Relaxed structures from a DFT study of an adatom of K on free-standing monolayer 1T-ZrS2

They can include metastable forms and reference structures, such as a clean host or a free molecule. Learned potentials proposed many of the starting structures, and made any amorphous part.

A slab (KS72Zr36, net moment 1 μB), relaxed in HSE06:
109
Lattice="22.0655 0 0 -11.0328 19.1093 0 0 0 19" pbc="T T F"
S 1.867 1.075 6.945
S 16.526 1.073 6.942
S 20.221 1.059 6.898
S 0.025 4.263 6.946
S 18.364 4.259 6.931
S 7.353 16.959 6.945
S 11.031 16.958 6.933
S 5.528 1.073 7.005
S 9.194 1.072 7.018
S 12.858 1.072 7.002
S 3.701 4.26 6.994
S 7.36 4.256 7.034
S 11.026 4.254 7.026
S 14.684 4.261 6.996
S -1.838 7.436 6.982
S 1.855 7.436 7.005
S 5.527 7.431 7.034
S 9.192 7.431 7.046
S 12.86 7.431 7.028
S 16.532 7.435 7
S -3.682 10.617 7.003
S 0.005 10.616 7
S 3.687 10.611 7.019
S 7.359 10.607 7.027
S 11.027 10.607 7.03
S 14.701 10.611 7.009
S -5.518 13.797 7.002
S -1.839 13.801 7.007
S 1.841 13.797 7.004
S 5.519 13.785 7.004
S 9.194 13.771 6.997
S 12.866 13.784 7.002
S -7.351 16.984 6.985
S -3.675 16.99 7
S -0.003 16.99 7.005
S 3.673 16.983 6.978
Zr -1.838 3.207 8.294
Zr -11.013 19.098 8.293
Zr 7.337 19.098 8.302
Zr 7.359 -0.001 8.443
Zr 11.03 -0.001 8.441
Zr 14.699 0 8.409
Zr 1.868 3.201 8.387
Zr 16.522 3.202 8.381
Zr -3.682 6.38 8.406
Zr 0.003 6.382 8.412
Zr -5.518 9.557 8.439
Zr -1.841 9.558 8.427
Zr 1.84 9.558 8.442
Zr -7.353 12.736 8.44
Zr -3.678 12.739 8.439
Zr -0.001 12.74 8.439
Zr 3.675 12.737 8.441
Zr -9.187 15.915 8.408
Zr -5.514 15.921 8.428
Zr -1.839 15.923 8.439
Zr 1.837 15.924 8.427
Zr 5.51 15.915 8.41
Zr 9.196 15.891 8.383
Zr -7.343 19.106 8.413
Zr 5.529 3.186 8.457
Zr 9.196 3.187 8.466
Zr 12.862 3.186 8.453
Zr 3.685 6.379 8.457
Zr 7.359 6.371 8.479
Zr 11.032 6.372 8.477
Zr 14.705 6.379 8.451
Zr 5.52 9.554 8.467
Zr 9.197 9.552 8.478
Zr 12.871 9.553 8.463
Zr 7.352 12.73 8.454
Zr 11.039 12.729 8.453
S -0.019 2.112 9.8
S 18.408 2.115 9.794
S -1.838 5.27 9.814
S -9.226 18.067 9.815
S 5.55 18.067 9.817
S 9.197 18.069 9.794
S 3.656 2.118 9.856
S 7.351 2.116 9.898
S 11.04 2.115 9.89
S 14.736 2.12 9.859
S 1.824 5.29 9.856
S 5.508 5.303 9.898
S 9.196 5.303 9.911
S 12.884 5.303 9.894
S 16.565 5.291 9.852
S -3.671 8.478 9.867
S -0.005 8.48 9.864
S 3.669 8.492 9.897
S 7.352 8.496 9.911
S 11.039 8.496 9.915
S 14.722 8.492 9.889
S -5.513 11.679 9.875
S -1.838 11.673 9.871
S 1.838 11.679 9.876
S 5.513 11.687 9.891
S 9.196 11.69 9.895
S 12.877 11.687 9.891
S -7.364 14.875 9.869
S -3.681 14.864 9.871
S 0.006 14.865 9.875
S 3.688 14.873 9.863
S 7.366 14.886 9.86
S 11.027 14.884 9.853
S -5.53 18.049 9.866
S -1.837 18.046 9.877
S 1.854 18.051 9.863
K 20.232 1.059 12.102

A slab (KS72Zr36, net moment 1 μB), relaxed in HSE06:
109
Lattice="22.0655 0 0 -11.0328 19.1093 0 0 0 19" pbc="T T F"
S 1.88 1.084 6.884
S 20.19 1.082 6.878
S 0.003 4.258 6.948
S 11.032 16.941 6.881
S -7.342 16.98 6.945
S 5.547 1.08 6.968
S 9.204 1.075 7.024
S 12.866 1.075 7.022
S 16.521 1.082 6.982
S 3.71 4.261 6.972
S 7.374 4.255 7.031
S 11.034 4.253 7.048
S 14.697 4.255 7.036
S 18.356 4.262 6.977
S -1.849 7.437 6.994
S 1.851 7.436 6.987
S 5.534 7.432 7.022
S 9.202 7.428 7.043
S 16.534 7.431 7.022
S -3.684 10.611 7.012
S 0.001 10.616 7.003
S 3.687 10.612 7.012
S 7.364 10.603 7.02
S 11.035 10.598 7.032
S 14.704 10.601 7.021
S -5.515 13.789 6.992
S -1.837 13.801 7
S 1.841 13.801 7.006
S 5.519 13.79 6.99
S 9.198 13.767 6.979
S 12.871 13.765 6.969
S -3.666 16.993 6.99
S 0.002 16.996 7.013
S 3.67 16.993 6.995
S 7.349 16.98 6.951
S 12.867 7.427 7.05
Zr 0 0 8.177
Zr 3.704 0.007 8.347
Zr 20.21 3.207 8.346
Zr 12.878 15.898 8.345
Zr 7.363 0.003 8.434
Zr 14.699 -0.002 8.44
Zr 18.362 0.006 8.351
Zr 1.859 3.207 8.352
Zr 5.528 3.194 8.439
Zr 16.536 3.192 8.447
Zr -3.681 6.38 8.438
Zr 0.003 6.38 8.404
Zr 3.684 6.379 8.436
Zr -1.837 9.558 8.435
Zr 1.842 9.556 8.436
Zr -7.352 12.732 8.433
Zr -3.675 12.739 8.433
Zr 0.002 12.739 8.438
Zr 3.678 12.737 8.437
Zr 7.35 12.729 8.438
Zr 11.03 12.724 8.441
Zr -5.511 15.922 8.399
Zr -1.837 15.924 8.434
Zr 1.837 15.922 8.437
Zr 5.51 15.918 8.408
Zr 9.185 15.897 8.354
Zr 11.031 0.002 8.457
Zr 9.195 3.189 8.476
Zr 12.866 3.188 8.479
Zr 7.356 6.372 8.475
Zr 11.029 6.371 8.493
Zr 14.704 6.373 8.479
Zr -5.518 9.555 8.456
Zr 5.518 9.553 8.456
Zr 9.191 9.551 8.476
Zr 12.869 9.551 8.476
S -0.002 2.078 9.761
S 3.645 2.105 9.819
S 18.419 2.107 9.821
S -1.829 5.278 9.839
S 1.825 5.281 9.835
S -7.377 14.888 9.833
S 7.374 14.888 9.841
S 11.032 14.899 9.82
S -9.235 18.071 9.762
S -5.549 18.052 9.832
S 5.547 18.055 9.842
S 9.233 18.072 9.761
S 7.338 2.115 9.889
S 11.03 2.115 9.906
S 14.724 2.114 9.892
S 5.499 5.3 9.893
S 9.185 5.305 9.918
S 12.876 5.306 9.924
S 16.564 5.301 9.889
S -3.67 8.489 9.88
S -0.002 8.479 9.86
S 3.668 8.489 9.883
S 7.345 8.498 9.906
S 11.031 8.501 9.92
S 14.717 8.499 9.906
S -5.519 11.689 9.881
S -1.841 11.678 9.871
S 1.838 11.678 9.877
S 5.514 11.688 9.881
S 9.192 11.697 9.894
S 12.871 11.696 9.886
S -3.693 14.871 9.858
S -0.001 14.864 9.873
S 3.688 14.871 9.862
S -1.85 18.044 9.882
S 1.846 18.043 9.88
K 0.011 0.003 12.122

A slab (KS72Zr36, charge -1), relaxed in r2SCAN+rVV10:
109
Lattice="22.0701 0 0 -11.035 19.1132 0 0 0 19" pbc="T T F"
S 20.232 1.063 6.939
S 1.873 1.07 6.979
S 16.525 1.072 6.987
S 0.026 4.265 6.982
S 3.714 4.265 7.043
S 14.684 4.263 7.049
S 18.37 4.265 6.984
S -1.837 7.445 7.037
S 9.198 13.768 7.049
S -7.346 16.983 7.044
S 3.673 16.984 7.049
S 7.353 16.955 6.99
S 11.043 16.954 6.986
S 5.534 1.07 7.063
S 9.201 1.069 7.084
S 12.863 1.071 7.07
S 7.368 4.256 7.092
S 11.031 4.255 7.096
S 1.86 7.442 7.059
S 5.532 7.436 7.089
S 9.2 7.433 7.11
S 12.865 7.435 7.093
S 16.539 7.442 7.062
S -3.68 10.621 7.074
S 0.006 10.622 7.072
S 3.689 10.615 7.083
S 7.364 10.61 7.094
S 11.034 10.609 7.096
S 14.707 10.614 7.085
S -5.515 13.8 7.073
S -1.837 13.805 7.083
S 1.842 13.801 7.075
S 5.522 13.786 7.067
S 12.875 13.785 7.065
S -3.671 16.99 7.075
S 0 16.992 7.079
Zr -11.018 19.101 8.338
Zr 7.339 19.102 8.349
Zr -1.835 3.215 8.351
Zr 1.87 3.205 8.429
Zr 16.527 3.207 8.438
Zr 9.193 15.891 8.441
Zr 3.686 -0.001 8.475
Zr 7.36 0.002 8.516
Zr 11.034 -0.001 8.527
Zr 14.707 0.001 8.483
Zr 5.529 3.187 8.519
Zr 9.197 3.189 8.541
Zr 12.865 3.186 8.527
Zr -3.68 6.383 8.471
Zr 0.008 6.387 8.468
Zr 3.686 6.381 8.523
Zr 7.36 6.375 8.549
Zr 14.708 6.379 8.521
Zr -5.517 9.56 8.521
Zr -1.838 9.561 8.509
Zr 1.842 9.562 8.517
Zr 5.52 9.556 8.54
Zr 12.874 9.556 8.544
Zr -7.353 12.741 8.52
Zr -3.677 12.743 8.523
Zr 0.002 12.743 8.524
Zr 3.678 12.74 8.521
Zr 7.352 12.732 8.529
Zr 11.04 12.733 8.528
Zr -9.19 15.919 8.476
Zr -5.515 15.928 8.51
Zr -1.838 15.927 8.527
Zr 1.839 15.927 8.514
Zr 5.51 15.92 8.481
Zr 11.034 6.373 8.554
Zr 9.197 9.556 8.551
S -0.013 2.115 9.848
S 3.649 2.125 9.922
S 14.742 2.126 9.931
S 18.407 2.117 9.854
S -1.838 5.27 9.885
S 1.822 5.288 9.925
S 16.569 5.29 9.929
S -3.674 8.476 9.95
S -0.005 8.476 9.948
S 7.368 14.893 9.933
S 11.024 14.893 9.93
S -9.237 18.077 9.885
S 5.556 18.076 9.893
S 9.195 18.071 9.855
S 7.346 2.121 9.975
S 11.042 2.122 9.979
S 5.506 5.304 9.975
S 9.195 5.306 9.998
S 12.887 5.306 9.979
S 3.668 8.493 9.976
S 7.352 8.498 9.996
S 11.039 8.498 9.998
S 14.724 8.491 9.977
S -5.517 11.682 9.968
S -1.84 11.675 9.967
S 1.839 11.68 9.969
S 5.515 11.69 9.981
S 9.196 11.693 9.981
S 12.875 11.691 9.98
S -7.371 14.881 9.951
S -3.684 14.871 9.966
S 0.004 14.87 9.969
S 3.691 14.881 9.955
S -5.536 18.06 9.95
S -1.841 18.054 9.969
S 1.858 18.059 9.957
K 20.24 1.065 12.061

A slab (KS72Zr36, charge -2, net moment 3 μB), relaxed in r2SCAN+rVV10:
109
Lattice="22.0701 0 0 -11.035 19.1132 0 0 0 19" pbc="T T F"
S 1.87 1.071 7.012
S 16.518 1.071 7.017
S 20.229 1.061 6.967
S 0.023 4.271 7.013
S 18.365 4.27 7.015
S 7.347 16.956 7.017
S 11.041 16.955 7.015
S 5.533 1.07 7.09
S 9.196 1.07 7.115
S 12.857 1.07 7.094
S 3.711 4.267 7.071
S 7.366 4.257 7.12
S 11.025 4.257 7.123
S 14.679 4.266 7.076
S -1.841 7.446 7.075
S 1.854 7.443 7.091
S 5.529 7.437 7.121
S 9.195 7.433 7.136
S 12.86 7.436 7.123
S 16.535 7.443 7.093
S -3.683 10.621 7.109
S 0.002 10.622 7.109
S 3.685 10.615 7.116
S 7.359 10.606 7.123
S 11.031 10.605 7.123
S 14.705 10.613 7.116
S -5.517 13.798 7.108
S -1.84 13.804 7.117
S 1.837 13.799 7.111
S 5.516 13.785 7.095
S 9.194 13.765 7.076
S 12.874 13.784 7.092
S -7.347 16.982 7.074
S -3.674 16.99 7.108
S -0.005 16.991 7.111
S 3.666 16.983 7.08
Zr -1.841 3.209 8.382
Zr -11.017 19.101 8.38
Zr 7.335 19.101 8.383
Zr 3.685 0 8.51
Zr 14.704 0 8.515
Zr 1.867 3.203 8.461
Zr 16.522 3.204 8.467
Zr -3.683 6.379 8.512
Zr 0.003 6.378 8.511
Zr -1.84 9.556 8.545
Zr -9.191 15.92 8.511
Zr -5.518 15.928 8.544
Zr 1.838 15.928 8.548
Zr 5.512 15.92 8.515
Zr 9.195 15.892 8.467
Zr 7.357 0.001 8.553
Zr 11.032 0 8.557
Zr 5.525 3.186 8.551
Zr 9.195 3.187 8.573
Zr 12.864 3.186 8.556
Zr 3.682 6.378 8.552
Zr 7.357 6.372 8.581
Zr 11.033 6.372 8.583
Zr 14.708 6.378 8.555
Zr 1.84 9.558 8.555
Zr 5.518 9.555 8.573
Zr 9.195 9.555 8.582
Zr 12.872 9.555 8.575
Zr 16.55 9.557 8.556
Zr -3.68 12.741 8.562
Zr -0.001 12.742 8.563
Zr 3.677 12.74 8.558
Zr 7.351 12.733 8.557
Zr 11.038 12.733 8.555
Zr 14.713 12.739 8.555
Zr -1.84 15.927 8.563
S -0.009 2.119 9.886
S 18.4 2.118 9.889
S -1.84 5.263 9.93
S -9.237 18.074 9.928
S 5.557 18.074 9.933
S 9.195 18.062 9.888
S 3.649 2.123 9.961
S 7.346 2.119 10.011
S 11.041 2.119 10.014
S 14.741 2.123 9.966
S 1.823 5.284 9.962
S 5.504 5.302 10.012
S 9.194 5.304 10.03
S 12.885 5.303 10.016
S 16.567 5.285 9.965
S -3.674 8.475 9.99
S -0.006 8.474 9.989
S 3.669 8.489 10.012
S 7.352 8.496 10.03
S 11.038 8.497 10.032
S 14.721 8.49 10.015
S -5.52 11.68 10.009
S -1.841 11.672 10.006
S 1.839 11.679 10.01
S 5.516 11.689 10.015
S 9.195 11.693 10.015
S 12.874 11.69 10.014
S -7.372 14.88 9.988
S -3.687 14.869 10.006
S 0.005 14.869 10.007
S 3.692 14.879 9.992
S 7.37 14.89 9.966
S 11.021 14.891 9.964
S -5.538 18.057 9.987
S -1.841 18.053 10.009
S 1.857 18.057 9.992
K 20.234 1.062 12.033

A slab (KS72Zr36, charge +1), relaxed in rev-vdW-DF2:
109
Lattice="21.9866 0 0 -10.9933 19.041 0 0 0 19" pbc="T T F"
S 20.154 1.06 6.845
S 1.856 1.075 6.889
S 5.506 1.072 6.94
S 12.816 1.073 6.941
S 16.467 1.076 6.891
S 0.025 4.244 6.893
S 3.689 4.246 6.944
S 14.635 4.245 6.948
S 18.297 4.243 6.895
S -1.832 7.404 6.924
S 1.848 7.405 6.943
S 16.474 7.405 6.945
S -3.671 10.575 6.932
S 0.006 10.575 6.931
S -5.502 13.746 6.93
S 1.837 13.746 6.928
S 5.504 13.736 6.938
S 9.162 13.723 6.942
S 12.818 13.736 6.94
S -1.833 13.751 6.926
S -7.328 16.925 6.918
S -3.663 16.932 6.929
S -0.002 16.932 6.928
S 3.664 16.926 6.917
S 7.332 16.898 6.888
S 10.991 16.897 6.888
S 9.161 1.072 6.951
S 7.335 4.241 6.974
S 10.989 4.241 6.975
S 5.508 7.404 6.974
S 9.162 7.404 6.989
S 12.815 7.404 6.977
S 3.677 10.57 6.951
S 7.335 10.567 6.973
S 10.989 10.567 6.975
S 14.646 10.57 6.953
Zr -1.832 3.196 8.26
Zr 9.161 15.833 8.349
Zr -10.974 19.028 8.254
Zr 7.308 19.029 8.256
Zr 7.333 -0.001 8.389
Zr 10.988 -0.002 8.389
Zr 1.861 3.19 8.351
Zr 5.51 3.175 8.415
Zr 9.161 3.175 8.424
Zr 12.812 3.175 8.417
Zr 16.462 3.189 8.356
Zr 7.333 6.349 8.44
Zr 10.991 6.348 8.442
Zr -3.668 6.361 8.373
Zr 0.005 6.362 8.372
Zr 3.673 6.357 8.416
Zr 14.651 6.357 8.419
Zr -5.498 9.524 8.393
Zr -1.832 9.527 8.373
Zr 1.834 9.525 8.391
Zr 5.499 9.519 8.424
Zr 9.161 9.517 8.44
Zr 12.824 9.519 8.426
Zr -7.325 12.69 8.39
Zr -3.663 12.694 8.377
Zr -0.001 12.694 8.377
Zr 3.661 12.69 8.389
Zr 7.324 12.682 8.413
Zr 10.999 12.681 8.414
Zr -9.149 15.856 8.366
Zr -5.491 15.864 8.369
Zr -1.832 15.865 8.376
Zr 1.826 15.864 8.368
Zr 5.485 15.856 8.364
Zr -7.314 19.037 8.367
Zr 3.648 19.037 8.367
S -0.019 2.102 9.775
S 3.643 2.108 9.832
S 14.679 2.106 9.834
S 18.343 2.102 9.778
S -1.831 5.252 9.797
S 1.816 5.273 9.834
S 16.507 5.273 9.837
S -3.656 8.455 9.834
S -0.007 8.455 9.833
S -5.491 11.64 9.841
S -1.832 11.635 9.83
S 1.827 11.64 9.84
S -7.333 14.821 9.83
S -3.667 14.811 9.829
S 0.003 14.811 9.828
S 3.668 14.821 9.828
S 7.333 14.832 9.829
S 10.989 14.832 9.83
S -9.193 18.001 9.791
S -5.508 17.98 9.83
S -1.832 17.976 9.839
S 1.843 17.98 9.829
S 5.529 18 9.791
S 9.162 18.005 9.773
S 7.324 2.103 9.864
S 10.997 2.102 9.864
S 5.487 5.283 9.876
S 9.161 5.281 9.889
S 12.835 5.282 9.878
S 3.652 8.465 9.865
S 7.323 8.466 9.888
S 10.999 8.466 9.89
S 14.67 8.465 9.867
S 5.489 11.647 9.863
S 9.161 11.648 9.874
S 12.834 11.647 9.864
K 20.157 1.058 12.155

A slab (KS72Zr36, net moment 1 μB), relaxed in rev-vdW-DF2:
109
Lattice="21.9866 0 0 -10.9933 19.041 0 0 0 19" pbc="T T F"
S 1.859 1.069 6.935
S 16.467 1.068 6.936
S 20.15 1.055 6.895
S 0.023 4.248 6.935
S 18.299 4.244 6.926
S 7.326 16.9 6.936
S 10.993 16.898 6.925
S 5.508 1.068 6.993
S 9.162 1.067 7.007
S 12.813 1.068 6.994
S 3.69 4.246 6.979
S 7.335 4.24 7.021
S 10.987 4.239 7.016
S 14.631 4.246 6.986
S -1.832 7.409 6.974
S 1.847 7.409 6.993
S 5.508 7.405 7.021
S 9.161 7.404 7.035
S 12.815 7.404 7.02
S 16.474 7.408 6.992
S -3.669 10.579 6.993
S 0.004 10.578 6.988
S 3.673 10.573 7.007
S 7.332 10.568 7.015
S 10.988 10.568 7.02
S 14.649 10.572 7
S -5.498 13.747 6.992
S 1.835 13.747 6.994
S 5.499 13.736 6.993
S 9.161 13.72 6.985
S 12.821 13.735 6.991
S -1.832 13.751 6.996
S -7.324 16.923 6.973
S -3.662 16.929 6.988
S -0.002 16.929 6.995
S 3.66 16.923 6.969
Zr -1.832 3.196 8.307
Zr -10.974 19.029 8.306
Zr 7.309 19.029 8.317
Zr 7.332 -0.001 8.45
Zr 1.864 3.192 8.39
Zr 16.46 3.191 8.389
Zr -3.669 6.359 8.419
Zr 0.004 6.36 8.421
Zr -5.498 9.524 8.45
Zr -1.833 9.525 8.437
Zr -7.326 12.69 8.449
Zr -3.664 12.694 8.447
Zr -0.001 12.694 8.448
Zr 9.162 15.832 8.388
Zr -9.152 15.857 8.418
Zr -5.492 15.865 8.436
Zr -1.833 15.866 8.448
Zr 1.829 15.865 8.438
Zr 5.489 15.857 8.421
Zr -7.316 19.038 8.421
Zr 3.651 19.039 8.421
Zr 10.989 -0.002 8.451
Zr 5.51 3.174 8.463
Zr 9.162 3.175 8.474
Zr 12.814 3.174 8.464
Zr 7.332 6.348 8.487
Zr 10.992 6.349 8.487
Zr 3.672 6.357 8.463
Zr 14.652 6.357 8.463
Zr 1.834 9.524 8.45
Zr 5.499 9.519 8.474
Zr 9.162 9.517 8.486
Zr 12.825 9.519 8.473
Zr 3.661 12.691 8.451
Zr 7.324 12.683 8.463
Zr 11 12.682 8.462
S -0.014 2.107 9.827
S 18.338 2.11 9.823
S -1.831 5.252 9.846
S -9.192 18.002 9.845
S 5.529 18.001 9.849
S 9.165 17.999 9.823
S 3.642 2.111 9.881
S 7.323 2.108 9.925
S 10.999 2.107 9.919
S 14.683 2.113 9.888
S 1.818 5.271 9.881
S 5.488 5.284 9.924
S 9.161 5.284 9.939
S 12.837 5.284 9.924
S 16.505 5.272 9.881
S -3.658 8.449 9.898
S -0.005 8.45 9.893
S 3.656 8.461 9.925
S 7.325 8.465 9.939
S 10.999 8.466 9.944
S 14.669 8.462 9.919
S -5.493 11.638 9.904
S -1.832 11.632 9.9
S 1.831 11.637 9.905
S 5.493 11.645 9.919
S 9.163 11.648 9.923
S 12.83 11.645 9.918
S -7.337 14.821 9.897
S -3.668 14.811 9.9
S 0.004 14.812 9.905
S 3.673 14.82 9.893
S 7.339 14.832 9.887
S 10.986 14.83 9.88
S -5.51 17.984 9.893
S -1.832 17.981 9.905
S 1.846 17.985 9.894
K 20.152 1.052 12.105
